Relaxed crystal structures

In2SnSe (I-42d), relaxed in HSE06+D3:
{"group": "I-42d", "cell": {"a": 6.274, "c": 12.833}, "sites": [["In", "8d", 0.253, 0.25, 0.125], ["Sn", "4a", 0, 0, 0], ["Se", "4b", 0, 0, 0.5]]}

LiAlTe2 (I-42d), relaxed in HSEsol:
{"group": "I-42d", "cell": {"a": 6.319, "c": 11.708}, "sites": [["Li", "4a", 0, 0, 0], ["Al", "4b", 0, 0, 0.5], ["Te", "8d", 0.2675, 0.25, 0.125]]}

LiInSe2 (I-42d), relaxed in HSE06+D3:
{"group": "I-42d", "cell": {"a": 5.851, "c": 11.552}, "sites": [["Li", "4a", 0, 0, 0], ["In", "4b", 0, 0, 0.5], ["Se", "8d", 0.2364, 0.25, 0.125]]}

MgSiAs2 (I-42d), relaxed in HSE06+D3:
{"group": "I-42d", "cell": {"a": 5.858, "c": 10.465}, "sites": [["Mg", "4a", 0, 0, 0], ["Si", "4b", 0, 0, 0.5], ["As", "8d", 0.2857, 0.25, 0.125]]}

ZnSnP2 (I-42d), relaxed in HSE06+D3:
{"group": "I-42d", "cell": {"a": 5.594, "c": 11.195}, "sites": [["Zn", "4a", 0, 0, 0], ["Sn", "4b", 0, 0, 0.5], ["P", "8d", 0.2306, 0.25, 0.125]]}

CdSiAs2 (I-42d), relaxed in HSE06+D3:
{"group": "I-42d", "cell": {"a": 5.841, "c": 10.781}, "sites": [["Cd", "4a", 0, 0, 0], ["Si", "4b", 0, 0, 0.5], ["As", "8d", 0.2899, 0.25, 0.125]]}
